Relaxed structures: Fm-3m SrF2(111) on P-3m1 Pr2O3(0001)

1 cell of SrF2(111) on 1 of Pr2O3(0001), with [1-10] along [11-20]; the film is strained by −4.9% and −4.9% in the plane and +4.9% along its normal. The learned potential PET-MAD placed the film on the substrate, for up to three pairs of terminations. DFT then relaxed up to 6 Å on each side of the interface, with the rest of the substrate held and the rest of the film rigid, and the same atoms of each slab alone.

The interface (12 F, 9 O, 6 Pr and 6 Sr atoms), relaxed in r2SCAN+rVV10:
33
Lattice="3.8818 0 0 -1.9409 3.3617 0 0 0 51.2" pbc="T T F"
O -0.001 2.239 6.715
Pr 1.939 1.116 7.372
O 0.003 0.006 8.925
Pr -0.002 2.24 10.44
O 1.943 1.121 11.123
O 0 2.241 12.914
Pr 1.941 1.121 13.563
O 0 0 15.05
Pr 0 2.241 16.538
O 1.941 1.121 17.187
O 0 2.241 18.961
Pr 1.941 1.121 19.614
O -1.939 3.361 21.116
Pr 0.004 2.242 22.635
O 1.944 1.121 23.312
F 0.004 2.241 25.081
Sr 1.945 1.121 25.97
F 0.005 0 26.901
F 1.946 1.12 28.535
Sr -1.935 3.361 29.469
F 0.006 2.241 30.398
F -1.935 3.361 32.038
Sr 0.006 2.241 32.967
F 1.947 1.12 33.895
F 0.006 2.241 35.535
Sr 1.947 1.12 36.463
F 0.006 0 37.391
F 1.947 1.12 39.032
Sr 0.002 0 39.964
F 0.007 2.242 40.896
F -1.933 3.36 42.506
Sr 0.006 2.237 43.449
F 1.949 1.12 44.386

The strained slab of Fm-3m SrF2(111) alone (12 F and 6 Sr atoms), relaxed in r2SCAN+rVV10:
18
Lattice="3.8818 0 0 -1.9409 3.3617 0 0 0 33.6" pbc="T T F"
F 0.013 2.238 7.131
Sr 1.952 1.118 8.068
F -1.929 3.36 9.01
F 1.951 1.118 10.617
Sr -1.931 3.361 11.549
F 0.01 2.24 12.482
F -1.93 3.36 14.122
Sr 0.01 2.24 15.051
F 1.951 1.119 15.979
F 0.01 2.24 17.619
Sr 1.951 1.119 18.547
F -1.931 3.36 19.475
F 1.951 1.119 21.116
Sr -1.934 3.361 22.048
F 0.011 2.241 22.98
F -1.929 3.358 24.59
Sr 0.01 2.236 25.533
F 1.954 1.119 26.469
